Relaxed point defects in Cu2MgSnTe4 (I-4)

Each is one defect in a periodic cell, named by the atoms that it adds and removes. Nearby atoms may have rearranged, and its site needn't be the most stable one. Unless it was free, the lattice is the bulk crystal's, which may come from another functional.

Sn in place of one Cu atom (Cu11Mg6Sn7Te24, charge +1), relaxed in r2SCAN:
48
Lattice="3.1044 -9.3133 -6.2146 3.1044 9.3133 -6.2146 9.3133 -3.1044 6.2146" pbc="T T T"
Mg 9.397 -0.045 -9.266
Cu 6.181 3.148 -9.279
Cu 6.331 -3.19 -9.246
Te 7.798 -1.725 -7.778
Te 4.659 1.751 -7.778
Te 4.69 -4.473 -7.737
Sn 6.269 -6.191 -6.216
Cu 3.109 -3.089 -6.22
Cu 9.312 -3.112 -6.204
Sn 6.235 0.013 -6.218
Cu 9.3 3.106 -6.164
Sn 6.261 6.095 -6.202
Te 4.511 -1.556 -4.675
Te 10.672 -1.543 -4.661
Te 4.464 4.61 -4.654
Te 7.968 -4.641 -4.62
Te 7.955 1.551 -4.616
Te 4.59 -7.687 -4.5
Te 13.888 -4.928 -4.311
Cu 3.216 0.062 -3.189
Mg 12.389 3.044 -3.161
Cu 9.327 -6.199 -3.104
Mg 6.215 -3.095 -3.105
Cu 9.342 0.008 -3.095
Mg 6.231 3.115 -3.108
Mg 12.328 -3.028 -3.014
Te 10.625 -10.698 -1.843
Te 1.813 -1.587 -1.791
Te 7.717 -7.492 -1.569
Te 4.715 -4.879 -1.573
Te 7.773 -1.371 -1.589
Te 4.687 1.377 -1.577
Te 10.872 1.375 -1.551
Te 7.751 4.891 -1.592
Te 10.847 -4.835 -1.544
Sn 12.263 6.109 -0.094
Sn 9.226 -9.188 0.028
Sn 9.278 -3.117 0.016
Cu 6.216 -0.025 -0.038
Cu 12.394 -0.033 0.005
Sn 9.202 3.061 -0.036
Te 4.805 -1.554 1.497
Te 11.071 -7.76 1.556
Te 7.561 -4.659 1.606
Te 11.038 -1.567 1.577
Te 7.515 1.526 1.554
Cu 6.143 -3.092 3.034
Mg 9.401 0.134 3.009

Sn in place of one Cu atom (Cu11Mg6Sn7Te24, charge +2, atomic moments summing to 0.7 μB), relaxed in r2SCAN:
48
Lattice="3.1044 -9.3133 -6.2146 3.1044 9.3133 -6.2146 9.3133 -3.1044 6.2146" pbc="T T T"
Cu 6.27 -3.163 -9.266
Cu 6.175 3.156 -9.276
Mg 9.376 -0.063 -9.243
Te 4.653 -4.466 -7.755
Te 7.757 -1.735 -7.77
Te 4.66 1.749 -7.782
Sn 6.318 -6.143 -6.269
Cu 9.306 -3.103 -6.212
Sn 6.222 0.023 -6.203
Sn 12.325 0.113 -6.151
Cu 9.306 3.094 -6.197
Sn 6.26 6.095 -6.155
Te 4.499 -1.559 -4.661
Te 10.663 -1.557 -4.654
Te 7.982 -4.636 -4.614
Te 7.965 1.551 -4.627
Te 4.445 4.618 -4.635
Te 4.632 -7.617 -4.498
Te 13.948 -4.855 -4.437
Cu 3.174 0.032 -3.164
Mg 12.352 3.038 -3.182
Cu 9.245 6.194 -3.173
Cu 9.333 -6.199 -3.108
Mg 6.219 -3.091 -3.106
Cu 9.337 0.001 -3.107
Mg 6.223 3.095 -3.126
Mg 12.335 -3.032 -3.018
Te 10.671 -10.821 -1.766
Te 1.729 -1.55 -1.74
Te 7.742 -7.517 -1.585
Te 4.697 -4.859 -1.57
Te 10.849 -4.838 -1.552
Te 7.774 -1.367 -1.591
Te 10.879 1.345 -1.565
Te 4.684 1.351 -1.584
Te 7.731 4.869 -1.592
Sn 9.204 3.03 -0.084
Cu 12.416 -6.178 -0.001
Sn 9.288 -3.105 0.005
Cu 6.228 -0.024 -0.033
Cu 12.41 -0.03 0.006
Sn 12.363 6.191 -0.019
Te 4.819 -1.537 1.527
Te 11.075 -7.747 1.56
Te 7.555 -4.659 1.574
Te 11.052 -1.573 1.571
Te 7.53 1.531 1.566
Mg 9.398 0.086 3.012

Sn in place of one Mg atom (Cu12Mg5Sn7Te24, charge +1, atomic moments summing to 0.7 μB), relaxed in r2SCAN:
48
Lattice="3.1044 -9.3133 -6.2146 3.1044 9.3133 -6.2146 9.3133 -3.1044 6.2146" pbc="T T T"
Cu 6.206 -0.002 -12.424
Cu 6.177 -3.099 -9.305
Mg 9.295 0.007 -9.306
Cu 6.194 3.114 -9.321
Te 4.63 -4.493 -7.804
Te 7.752 -1.742 -7.789
Te 4.64 1.742 -7.799
Sn 6.146 -6.186 -6.159
Cu 9.28 -3.109 -6.212
Sn 6.176 -0.021 -6.241
Sn 12.417 0.004 -6.204
Te 10.688 -1.579 -4.656
Te 8.081 1.463 -4.716
Te 4.402 4.737 -4.721
Te 4.435 -7.781 -4.612
Te 7.954 -4.672 -4.636
Te 14.156 -4.654 -4.649
Te 4.472 -1.578 -4.645
Cu 9.314 -6.222 -3.098
Mg 6.221 -3.118 -3.116
Mg 12.419 -3.118 -3.117
Cu 3.099 -0.017 -3.144
Cu 9.357 -0.047 -3.08
Sn 6.231 3.092 -3.113
Te 10.863 -11.055 -1.554
Te 7.757 -7.586 -1.573
Te 4.657 -4.844 -1.58
Te 10.87 -4.845 -1.584
Te 7.756 -1.381 -1.578
Te 1.538 -1.341 -1.586
Te 10.907 1.353 -1.589
Te 4.567 1.283 -1.479
Te 7.842 4.961 -1.52
Cu 6.233 -6.182 -0.02
Cu 12.416 -6.213 -0.014
Sn 3.135 -3.056 -0.045
Sn 9.333 -3.105 -0.014
Cu 6.225 -0.026 0.011
Cu 12.408 -0.027 -0.006
Sn 9.333 3.06 0.014
Te 11.056 -7.754 1.568
Te 7.602 -4.655 1.562
Te 4.832 -1.528 1.585
Te 11.045 -1.547 1.576
Te 7.56 1.531 1.586
Mg 9.333 -6.205 3.094
Cu 6.249 -3.073 3.054
Mg 9.289 -0.028 3.105

Sn in place of one Mg atom (Cu24Mg11Sn13Te48, charge +2), relaxed in r2SCAN:
96
Lattice="-9.3133 -9.3133 -6.2146 9.3133 -9.3133 -6.2146 6.2089 -6.2089 12.4292" pbc="T T T"
Te 1.389 -17.088 -10.855
Cu 0.012 -15.538 -9.336
Te -1.562 -16.889 -7.802
Te 1.566 -14.172 -7.805
Sn 0.065 -12.372 -6.268
Cu 3.12 -15.489 -6.213
Sn -6.203 -12.419 -6.221
Sn 6.224 -12.403 -6.23
Cu -3.1 -9.304 -6.208
Te 1.787 -17.095 -4.668
Te -1.777 -13.947 -4.667
Te -4.441 -10.881 -4.651
Te 4.452 -20.161 -4.648
Te 4.501 -13.967 -4.64
Te 7.951 -10.854 -4.646
Te 1.747 -10.832 -4.646
Te -1.745 -7.751 -4.635
Te 4.477 -7.747 -4.64
Cu 3.12 -18.624 -3.072
Sn 0.005 -15.519 -3.106
Mg 6.238 -15.516 -3.114
Cu -3.105 -12.419 -3.079
Cu 3.11 -12.41 -3.146
Cu 9.31 -12.416 -3.114
Mg -6.186 -9.321 -3.114
Mg -0.004 -9.287 -3.109
Mg 6.192 -9.331 -3.126
Cu -3.115 -6.202 -3.096
Cu 3.114 -6.19 -3.107
Te 1.56 -20.014 -1.574
Te 4.703 -17.27 -1.575
Te -4.682 -13.779 -1.578
Te 7.766 -13.784 -1.576
Te 4.651 -11.08 -1.569
Te 10.883 -11.062 -1.59
Te -1.545 -11.03 -1.58
Te -4.672 -7.576 -1.563
Te 1.553 -7.557 -1.582
Te -1.547 -4.846 -1.574
Te 4.684 -4.843 -1.562
Te 1.579 -13.741 -1.549
Sn 9.265 -9.36 -0.053
Sn 3.131 -21.743 0.002
Cu 0.038 -18.633 -0.005
Cu 6.24 -18.641 0.012
Sn 3.162 -15.582 0.039
Sn -3.151 -15.469 0.047
Sn 9.317 -15.529 -0.005
Cu -0.022 -12.403 -0.002
Cu 6.216 -12.434 -0.01
Cu 12.407 -12.411 0.005
Sn -3.099 -9.297 0.007
Sn 3.097 -9.315 -0.023
Cu 0.007 -6.2 -0.003
Cu 6.207 -6.245 0.002
Te 4.856 -20.178 1.575
Te 1.36 -17.072 1.585
Te 7.582 -17.075 1.582
Te -1.361 -13.952 1.583
Te 4.851 -13.959 1.579
Te 11.057 -13.974 1.567
Te 1.376 -10.881 1.563
Te 7.579 -10.89 1.576
Te -1.347 -7.758 1.571
Te 4.82 -7.765 1.573
Te 1.37 -4.651 1.575
Mg 3.117 -18.641 3.108
Mg 9.334 -18.622 3.096
Cu 0.004 -15.507 3.121
Cu 6.213 -15.521 3.111
Cu 12.423 -15.519 3.11
Mg -3.116 -12.397 3.124
Mg 3.118 -12.403 3.121
Mg 9.33 -12.439 3.11
Cu 0.007 -9.323 3.1
Cu 6.212 -9.319 3.077
Mg 3.082 -6.219 3.108
Te -1.546 -16.884 4.639
Te 4.643 -16.879 4.642
Te 10.865 -16.885 4.636
Te 7.768 -14.158 4.641
Te 13.989 -14.162 4.635
Te 1.573 -14.147 4.64
Te -1.545 -10.683 4.638
Te 1.556 -7.958 4.636
Te 4.679 -10.656 4.654
Te 7.747 -7.988 4.662
Cu -3.091 -15.521 6.213
Cu 9.338 -15.504 6.205
Sn 0.011 -12.414 6.213
Sn 6.22 -12.422 6.219
Cu 3.103 -9.312 6.211
Te 1.747 -10.861 7.785
Te 7.952 -10.841 7.779
Te 4.465 -7.778 7.797
Mg 6.217 -9.316 9.338

One Cu vacancy (Cu23Mg12Sn12Te48, charge -1), relaxed in r2SCAN:
95
Lattice="-9.3133 -9.3133 -6.2146 9.3133 -9.3133 -6.2146 6.2089 -6.2089 12.4292" pbc="T T T"
Te 1.354 -17.084 -10.908
Cu 0.028 -15.546 -9.348
Te -1.552 -16.902 -7.806
Te 1.553 -14.162 -7.802
Cu 3.096 -21.718 -6.223
Cu -3.085 -15.537 -6.226
Cu 3.101 -15.521 -6.222
Sn 0.008 -12.419 -6.224
Sn 6.221 -12.412 -6.18
Cu -3.121 -9.311 -6.212
Cu 3.123 -9.316 -6.212
Te 7.965 -10.86 -4.695
Te 4.478 -20.182 -4.639
Te 1.728 -17.07 -4.649
Te -1.734 -13.974 -4.644
Te 4.46 -13.982 -4.638
Te -4.49 -10.872 -4.646
Te 1.735 -10.856 -4.641
Te -1.742 -7.763 -4.637
Te 4.494 -7.761 -4.644
Cu 3.1 -18.625 -3.11
Mg -0.003 -15.524 -3.106
Mg 6.206 -15.521 -3.111
Cu -3.111 -12.418 -3.11
Cu 3.096 -12.417 -3.102
Cu 9.281 -12.405 -3.129
Mg 6.242 -9.358 -3.147
Mg -6.238 -9.277 -3.15
Mg -0.003 -9.313 -3.105
Cu -3.109 -6.202 -3.097
Cu 3.112 -6.215 -3.118
Te 1.53 -19.981 -1.573
Te 4.673 -17.269 -1.577
Te -4.666 -13.786 -1.573
Te 1.538 -13.786 -1.565
Te 7.753 -13.783 -1.58
Te -1.545 -11.055 -1.573
Te 4.667 -11.051 -1.58
Te 10.873 -11.052 -1.6
Te -4.671 -7.583 -1.579
Te 1.545 -7.572 -1.576
Te 4.679 -4.862 -1.58
Te -1.551 -4.831 -1.571
Cu -0.007 -18.616 0.005
Cu 6.217 -18.64 0.007
Sn 3.106 -15.533 -0.007
Sn 9.306 -15.519 -0.001
Cu -0.011 -12.424 0.02
Cu 6.208 -12.418 0.001
Sn -3.104 -9.309 -0.004
Sn 3.104 -9.319 -0.01
Sn 9.318 -9.322 -0.019
Cu 0.004 -6.195 0
Sn 3.102 -3.102 -0.048
Te 4.827 -20.183 1.57
Te 1.361 -17.069 1.584
Te 7.579 -17.082 1.585
Te -1.377 -13.965 1.599
Te 4.833 -13.965 1.574
Te 11.052 -13.968 1.571
Te 1.367 -10.865 1.583
Te 7.579 -10.866 1.575
Te -1.365 -7.752 1.572
Te 4.839 -7.757 1.566
Te 1.385 -4.652 1.573
Mg 3.104 -18.634 3.101
Mg 9.324 -18.627 3.118
Cu -0.03 -15.556 3.14
Cu 6.204 -15.521 3.112
Cu 12.434 -15.485 3.135
Mg 3.098 -12.42 3.121
Mg 9.318 -12.417 3.106
Cu -0.005 -9.308 3.118
Cu 6.202 -9.309 3.111
Mg 3.103 -6.208 3.102
Mg -3.148 -12.443 3.15
Te 4.643 -16.889 4.645
Te 10.869 -16.9 4.645
Te 7.775 -14.161 4.64
Te 1.547 -14.147 4.64
Te -1.552 -10.694 4.645
Te 4.649 -10.678 4.647
Te 1.562 -7.942 4.645
Te 7.757 -7.937 4.645
Te -1.571 -16.881 4.699
Te 13.986 -14.174 4.694
Sn -0.005 -12.423 6.25
Sn 6.214 -12.422 6.212
Sn 12.429 -12.427 6.17
Cu 3.114 -9.299 6.23
Sn 6.203 -6.202 6.229
Te 7.941 -10.859 7.789
Te 1.747 -10.847 7.792
Te 4.479 -7.761 7.814
Mg 6.249 -9.291 9.361
